Relaxed surfaces of ThTe4 (P4/mcc)

Miller indices refer to the conventional cell with roughly a = 6.8 Å, c = 8.0 Å. A slab's termination, or an adsorbate's site, needn't be the most stable one. Unless it was free, the lattice is the bulk crystal's, which may come from another functional.

A (110) slab (24 Te and 6 Th atoms), relaxed in r2SCAN+rVV10:
30
Lattice="8.1255 0 0 0 9.644 0 0 0 29.8697" pbc="T T F"
Te 0 0.557 7.967
Te 4.063 9.087 7.967
Te 4.063 2.008 8.938
Te 0 7.636 8.938
Th 2.031 0 10.422
Th 6.094 0 10.422
Te 0 2.451 10.979
Te 4.063 7.193 10.979
Te 4.063 3.671 12.663
Te 0 5.973 12.663
Te 4.063 0.868 12.822
Te 0 8.776 12.822
Te 0 2.607 13.787
Te 4.063 7.037 13.787
Th 2.031 4.822 14.935
Th 6.094 4.822 14.935
Te 4.063 2.607 16.082
Te 0 7.037 16.082
Te 0 0.868 17.048
Te 4.063 8.776 17.048
Te 0 3.671 17.206
Te 4.063 5.973 17.206
Te 4.063 2.451 18.891
Te 0 7.193 18.891
Th 2.031 0 19.448
Th 6.094 0 19.448
Te 0 2.008 20.932
Te 4.063 7.636 20.932
Te 4.063 0.557 21.902
Te 0 9.087 21.902
